Relaxed surfaces of Hf3ZnSi3 (C2/m)

Miller indices refer to the conventional cell with roughly a = 10.1 Å, b = 3.8 Å, c = 13.0 Å, beta = 110.0°. A slab's termination, or an adsorbate's site, needn't be the most stable one. Unless it was free, the lattice is the bulk crystal's, which may come from another functional.

A (001) slab (6 Hf, 6 Si and 2 Zn atoms), relaxed in r2SCAN:
14
Lattice="3.7945 0 0 1.8973 4.9789 0 0 0 26.1562" pbc="T T F"
Si 3.795 4.021 7.609
Zn 3.795 0.216 8.249
Hf 1.897 2.314 8.511
Si 3.795 1.577 10.283
Hf 3.795 4.324 10.405
Hf 1.897 2.294 12.137
Si 3.795 0.056 12.171
Si 3.795 1.637 13.985
Hf 3.795 4.377 14.019
Hf 1.897 2.347 15.751
Si 3.795 0.116 15.873
Hf 3.795 4.357 17.646
Zn 3.795 1.476 17.908
Si 1.897 2.65 18.548

A (20-1) slab (18 Hf, 18 Si and 6 Zn atoms), relaxed in r2SCAN:
42
Lattice="3.7945 0 0 1.8973 12.237 0 0 0 29.227" pbc="T T F"
Zn 1.896 7.35 7.401
Si 1.896 10.87 7.989
Si 3.794 2.234 8.136
Si 3.793 6.138 8.297
Hf 3.794 9.094 8.499
Hf 1.897 0.44 8.722
Hf 1.898 4.031 8.754
Hf 1.898 7.074 10.271
Si 3.795 5.001 10.478
Hf 1.897 10.708 10.704
Hf 3.794 2.136 10.878
Si 3.794 8.836 11.199
Si 1.897 0.278 11.406
Zn 1.897 4.074 11.688
Zn 3.795 6.757 12.41
Si 3.794 10.556 12.897
Si 1.897 2.01 13.061
Hf 1.897 8.672 13.421
Si 1.898 5.838 13.53
Hf 3.794 0.14 13.65
Hf 3.794 3.78 13.911
Hf 3.795 6.735 15.316
Hf 3.795 10.375 15.577
Si 1.896 4.677 15.697
Hf 1.897 1.843 15.806
Si 1.898 8.505 16.166
Si 1.898 12.196 16.33
Zn 3.794 3.759 16.817
Zn 1.897 6.441 17.539
Si 1.898 10.238 17.821
Si 3.795 1.68 18.028
Hf 3.795 8.379 18.349
Hf 3.795 12.045 18.523
Si 3.794 5.514 18.749
Hf 1.897 3.441 18.955
Hf 1.897 6.484 20.473
Hf 1.898 10.076 20.504
Hf 3.795 1.421 20.728
Si 3.796 4.377 20.93
Si 3.795 8.281 21.091
Si 3.795 11.882 21.238
Zn 1.898 3.165 21.826

A (113) slab (30 Hf, 30 Si and 10 Zn atoms), relaxed in r2SCAN:
70
Lattice="5.3281 0 0 0.1916 17.1946 0 0 0 26.3679" pbc="T T F"
Si 1.793 3.623 7.397
Zn 0.027 1.827 7.538
Si 2.907 8.749 7.619
Si 4.325 13.759 7.703
Hf 2.747 6.121 7.919
Zn 0.12 5.4 8.066
Hf 4.173 11.148 8.122
Hf 0.236 16.211 8.118
Si 1.445 10.499 8.39
Si 2.858 15.569 8.361
Hf 2.68 1.115 8.494
Hf 0.128 8.147 8.47
Si 3.843 3.676 8.58
Hf 1.53 13.192 8.569
Si 0.331 1.008 9.931
Hf 1.465 3.604 10.222
Si 1.429 6.292 10.17
Hf 2.805 8.663 10.414
Si 2.864 11.366 10.372
Zn 4.088 16.593 10.368
Hf 4.231 13.757 10.501
Zn 4.123 2.813 10.827
Hf 4.053 5.626 10.826
Hf 5.445 10.714 11.012
Hf 1.47 15.813 10.989
Si 5.356 7.997 11.126
Si 1.446 13.072 11.222
Si 2.373 1.223 11.252
Si 4.521 15.693 12.539
Si 0.126 3.826 12.623
Hf 0.122 1.105 12.789
Si 1.545 8.905 12.824
Hf 1.476 6.191 12.874
Zn 2.774 14.113 12.943
Hf 2.866 11.272 13.066
Hf 2.693 3.141 13.302
Zn 2.784 0.299 13.425
Si 4.014 5.508 13.543
Hf 4.083 8.222 13.494
Hf 5.436 13.308 13.579
Si 5.432 10.587 13.745
Si 1.229 15.914 13.829
Si 4.112 1.341 15.146
Si 3.185 13.189 15.116
Si 0.202 6.416 15.242
Hf 0.114 3.699 15.355
Hf 4.28 15.795 15.379
Hf 1.505 8.787 15.542
Zn 1.435 11.6 15.54
Hf 1.327 0.655 15.867
Si 2.695 3.047 15.996
Hf 2.754 5.75 15.954
Zn 1.662 15.014 16
Hf 4.093 10.808 16.146
Si 4.13 8.121 16.198
Si 5.228 13.405 16.437
Hf 4.028 1.221 17.798
Si 1.715 10.737 17.788
Hf 0.103 6.266 17.898
Hf 2.879 13.298 17.874
Si 4.113 3.914 17.978
Si 2.892 16.038 18.007
Hf 1.386 3.265 18.246
Zn 0.11 9.013 18.302
Hf 0.186 15.397 18.25
Hf 2.812 8.292 18.449
Si 1.233 0.653 18.664
Si 2.652 5.664 18.748
Zn 0.203 12.586 18.83
Si 3.765 10.79 18.971

A (100) slab (18 Hf, 18 Si and 6 Zn atoms), relaxed in r2SCAN:
42
Lattice="3.7945 0 0 0 12.8882 0 0 0 29.4479" pbc="T T F"
Si 0 4.216 7.569
Hf 1.897 6 7.661
Si 0 7.766 8.554
Hf 1.897 2.795 8.845
Si 0 0.871 8.851
Zn 0 10.143 9.44
Hf 1.897 12.356 10.027
Zn 1.897 7.414 10.055
Hf 0 5.22 10.159
Si 1.897 9.77 11.025
Hf 0 1.823 11.419
Si 1.897 3.756 11.373
Si 1.897 6.027 12.158
Hf 0 7.985 12.167
Hf 0 11.248 12.4
Si 1.897 0.322 12.622
Hf 0 4.524 13.435
Si 1.897 2.562 13.493
Si 1.897 9.468 13.457
Zn 1.897 11.782 14.567
Hf 0 1.043 14.705
Hf 1.897 6.939 14.743
Zn 0 9.088 14.881
Hf 1.897 3.458 16.012
Si 0 5.42 15.955
Si 0 11.402 15.991
Si 0 7.66 16.826
Hf 1.897 9.623 17.048
Si 0 1.956 17.289
Hf 1.897 12.886 17.281
Hf 1.897 6.16 18.028
Si 0 4.227 18.075
Si 0 11.101 18.423
Hf 1.897 2.763 19.289
Zn 0 0.569 19.393
Hf 0 8.514 19.421
Zn 1.897 10.728 20.008
Hf 0 5.188 20.603
Si 1.897 7.112 20.597
Si 1.897 0.217 20.894
Hf 0 1.983 21.787
Si 1.897 3.766 21.879
